Relaxed surfaces of NiBi (P63/mmc)

Miller indices refer to the conventional cell with roughly a = 4.1 Å, c = 5.3 Å. A slab's termination, or an adsorbate's site, needn't be the most stable one. Unless it was free, the lattice is the bulk crystal's, which may come from another functional.

A (20-21) slab (28 Bi and 28 Ni atoms), relaxed in r2SCAN:
56
Lattice="8.2326 0 0 2.0582 11.0741 0 0 0 26.2728" pbc="T T F"
Bi 2.029 4.072 7.5
Bi 6.208 4.065 7.499
Ni 8.24 2.507 8.322
Ni 4.116 2.615 8.323
Bi 6.076 0.821 8.438
Bi 2.163 0.824 8.459
Ni 4.112 4.98 9
Ni 8.238 4.958 9.007
Bi 2.055 8.872 8.968
Bi 6.177 8.905 9.061
Ni 8.231 0.383 9.831
Ni 4.11 7.416 9.875
Ni 8.239 7.4 9.873
Bi 2.064 5.797 10.406
Bi 6.17 5.814 10.374
Ni 4.09 9.902 10.51
Ni 8.262 9.891 10.524
Bi 4.1 2.877 10.823
Bi 8.243 2.946 10.822
Ni 2.034 1.236 11.32
Ni 6.187 1.236 11.256
Bi 6.167 10.735 12.067
Ni 2.065 3.799 12.321
Ni 6.165 3.857 12.277
Bi 2.071 10.738 12.304
Bi 4.11 7.926 12.441
Bi 8.24 7.926 12.432
Ni 2.056 6.281 13.146
Ni 6.177 6.314 13.127
Bi 4.123 4.669 13.832
Bi 8.225 4.669 13.841
Bi 6.162 1.857 13.968
Ni 2.068 8.737 13.996
Ni 6.167 8.796 13.952
Bi 2.066 1.86 14.206
Ni 4.141 0.285 14.953
Ni 8.22 0.285 15.016
Bi 8.222 9.649 15.451
Bi 4.132 9.718 15.45
Ni 8.204 2.704 15.748
Ni 4.142 2.693 15.763
Bi 2.063 6.78 15.899
Bi 6.168 6.798 15.867
Ni 6.177 1.138 16.441
Ni 4.123 5.178 16.397
Ni 8.226 5.194 16.4
Bi 2.056 3.69 17.211
Bi 6.177 3.723 17.305
Ni 4.121 7.614 17.273
Ni 8.227 7.637 17.266
Bi 4.011 0.697 17.813
Bi 8.331 0.699 17.834
Ni 4.117 9.98 17.95
Ni 8.225 10.088 17.951
Bi 2.025 8.53 18.774
Bi 6.203 8.523 18.772

A (20-21) slab (14 Bi and 14 Ni atoms), relaxed in r2SCAN with the first 9 atoms held:
28
Lattice="4.1163 0 0 2.0582 11.0741 0 0 0 26.1321" pbc="T T F"
Ni 2.058 1.334 11.449
Bi 2.058 10.785 12.152
Ni 2.058 3.816 12.293
Bi 4.116 7.921 12.433
Ni 2.058 6.297 13.136
Bi 4.116 4.674 13.84
Ni 2.058 8.779 13.98
Bi 2.058 1.81 14.121
Ni 4.116 0.187 14.824
Bi 2.058 4.097 7.482
Ni 4.116 0.035 7.695
Ni 4.116 2.554 8.254
Bi 2.058 0.908 8.793
Ni 4.116 4.934 8.994
Bi 2.058 8.891 8.953
Ni 4.116 7.407 9.824
Bi 2.058 5.809 10.397
Ni 4.116 9.88 10.598
Bi 4.116 2.954 10.834
Bi 4.116 9.679 15.435
Ni 4.116 2.688 15.709
Bi 2.058 6.779 15.898
Ni 4.116 5.184 16.407
Bi 2.058 3.684 17.214
Ni 4.116 7.647 17.274
Bi 4.116 0.648 17.544
Ni 4.116 10.057 17.934
Bi 2.058 8.543 18.767

A (21-30) slab (16 Bi and 16 Ni atoms), relaxed in r2SCAN:
32
Lattice="5.2423 0 0 0 10.8907 0 0 0 25.239" pbc="T T F"
Bi 1.391 8.236 7.62
Bi 4.012 6.254 8.096
Bi 1.391 1.808 8.805
Ni 0.026 4.008 8.88
Ni 2.756 4.008 8.88
Bi 4.013 10.167 9.253
Ni 1.392 10.131 9.387
Ni 0.079 7.843 9.922
Ni 2.704 7.843 9.922
Bi 1.391 5.558 10.417
Bi 4.013 3.029 10.892
Ni 0.145 0.774 11.132
Ni 2.637 0.774 11.132
Bi 1.391 9.309 11.893
Bi 4.012 7.045 12.167
Ni 0.081 4.667 12.62
Ni 2.702 4.667 12.619
Bi 1.391 2.29 13.072
Bi 4.012 0.026 13.346
Ni 0.016 8.561 14.107
Ni 2.766 8.561 14.107
Bi 1.391 6.306 14.347
Bi 4.013 3.777 14.822
Ni 0.083 1.492 15.317
Ni 2.701 1.492 15.317
Ni 4.013 10.094 15.852
Bi 1.391 10.058 15.986
Ni 0.135 5.326 16.359
Ni 2.647 5.327 16.359
Bi 4.012 7.527 16.434
Bi 1.391 3.081 17.143
Bi 4.012 1.099 17.619

A (10-11) slab (20 Bi and 20 Ni atoms), relaxed in r2SCAN:
40
Lattice="6.6653 0 0 -2.5421 7.8303 0 0 0 29.1992" pbc="T T F"
Ni 3.99 7.783 7.924
Bi 2.926 3.104 8.395
Bi 1.614 7.043 8.357
Ni 1.994 0.648 8.892
Bi -0.288 2.229 8.921
Bi -1.512 5.809 8.885
Ni 0.786 4.593 8.977
Ni 4.099 1.366 10.125
Ni 2.869 5.229 10.143
Bi 1.803 0.588 11.45
Bi 0.574 4.517 11.544
Ni -0.468 2.023 11.623
Ni -1.726 5.923 11.593
Bi 3.877 3.419 11.843
Bi 2.601 7.343 11.79
Ni 1.607 2.673 13.191
Ni 0.328 6.614 13.19
Bi 5.93 1.92 14.312
Bi 4.659 5.842 14.29
Ni 3.636 3.35 14.63
Ni 2.378 7.258 14.57
Bi 2.626 0.857 14.888
Bi 1.355 4.766 14.909
Ni 0.284 0.105 16.009
Ni -0.979 3.994 16.009
Bi 3.413 3.265 17.41
Bi 2.137 7.189 17.357
Ni 2.359 0.755 17.576
Ni 1.074 4.685 17.606
Bi 0.088 2.19 17.749
Bi -1.225 6.091 17.656
Ni 4.457 1.412 19.075
Ni 3.145 5.379 19.056
Ni -1.437 6.016 20.222
Bi 2.179 0.548 20.278
Ni -0.103 2.13 20.307
Bi 0.86 4.799 20.314
Bi 4.401 3.566 20.842
Bi 3.089 7.504 20.804
Ni 2.025 2.825 21.275

A (11-23) slab (32 Bi and 32 Ni atoms), relaxed in r2SCAN with the first 26 atoms held:
64
Lattice="8.8495 0 0 3.1055 13.0512 0 0 0 25.1166" pbc="T T F"
Ni 9.083 3.998 10.56
Ni 6.211 10.523 10.56
Bi 7.349 1.936 10.893
Bi 4.477 8.462 10.893
Ni 4.658 2.05 11.226
Ni 10.636 8.576 11.226
Bi 1.967 2.164 11.559
Bi 7.945 8.69 11.559
Ni 0.233 0.103 11.892
Ni 6.211 6.628 11.892
Bi 4.477 4.567 12.225
Bi 10.455 11.093 12.225
Ni 1.786 4.681 12.558
Ni 7.764 11.207 12.558
Bi 7.945 4.795 12.891
Bi 5.073 11.32 12.891
Ni 6.211 2.734 13.224
Ni 3.339 9.259 13.224
Bi 4.477 0.672 13.557
Bi 10.455 7.198 13.557
Ni 1.786 0.786 13.89
Ni 7.764 7.312 13.89
Bi 7.945 0.9 14.223
Bi 5.073 7.426 14.223
Ni 3.339 5.364 14.556
Ni 9.316 11.89 14.556
Bi 7.344 0.7 7.613
Bi 4.537 7.142 7.614
Bi 1.244 3.375 7.95
Bi 7.344 9.602 8.197
Ni 3.187 5.051 8.289
Ni 9.144 11.591 8.302
Ni 4.72 9.542 8.612
Bi 4.885 3.181 8.74
Ni 7.531 3.182 8.684
Bi 10.881 9.731 8.747
Bi 4.614 12.134 9.112
Ni 0.477 1.378 9.346
Ni 2.996 1.426 9.314
Bi 7.307 5.831 9.325
Ni 9.003 7.898 9.377
Ni 10.823 12.43 9.924
Ni 4.719 5.956 9.989
Bi 1.894 6.061 10.196
Bi 7.847 12.62 10.174
Bi 1.703 3.268 14.943
Bi 7.656 9.826 14.921
Ni 4.831 9.931 15.128
Ni 7.576 3.458 15.192
Ni 9.396 7.99 15.74
Ni 3.449 1.41 15.802
Ni 5.967 1.459 15.771
Bi 11.092 10.057 15.791
Bi 4.936 3.753 16.004
Bi 7.519 6.157 16.37
Bi 4.665 12.706 16.377
Ni 10.869 12.705 16.433
Ni 4.83 6.346 16.505
Ni 9.255 4.296 16.815
Ni 6.363 10.836 16.828
Bi 2.206 6.285 16.919
Bi 8.306 12.513 17.166
Bi 7.95 2.137 17.504
Bi 5.013 8.746 17.503
